Relaxed structures from a DFT study of these cases:
- bulk wurtzite GaN; stress-free
- bulk rock-salt ZrN; stress-free
- a shorted capacitor of wurtzite GaN (0001) between N-ended ZrN(111) electrodes; 8 cation planes thick, rock-salt ZrN strained to fit the film, abrupt single-domain model

They can include metastable forms, forms that only their symmetry keeps from distorting, and reference structures, such as a clean host or a free molecule. Many lattices were held, and may come from another functional. Learned potentials proposed many of the starting structures, and made any amorphous part.

A periodic stack of film and electrode (8 Ga, 14 N and 5 Zr atoms), relaxed in r2SCAN+rVV10 with its third lattice vector free:
27
Lattice="3.1813 0 0 -1.5906 2.7551 0 0.0796 0.0124 35.2789" pbc="T T T"
N 0.018 0.005 1.935
Ga 1.608 0.924 2.59
N 1.612 0.921 4.527
Ga 0.022 0.002 5.178
N 0.02 0.003 7.114
Ga 1.61 0.921 7.763
N 1.61 0.922 9.7
Ga 3.2 0.004 10.35
N 3.204 0.006 12.289
Ga 1.614 0.925 12.939
N 1.617 0.924 14.88
Ga 1.617 2.76 15.533
N 3.213 0.006 17.474
Ga 1.623 0.925 18.124
N 1.634 0.924 20.05
Zr 0.057 1.844 21.134
N 1.64 2.762 22.511
Zr 1.64 0.924 23.885
N 0.059 1.849 25.216
Zr 0.066 0.015 26.542
N 1.663 0.932 27.884
Zr 0.076 1.856 29.256
N 0.071 0.02 30.577
Zr 1.665 0.941 31.9
N 0.07 1.859 33.13
N 0.119 1.856 34.628
Ga 0.119 0.019 35.271
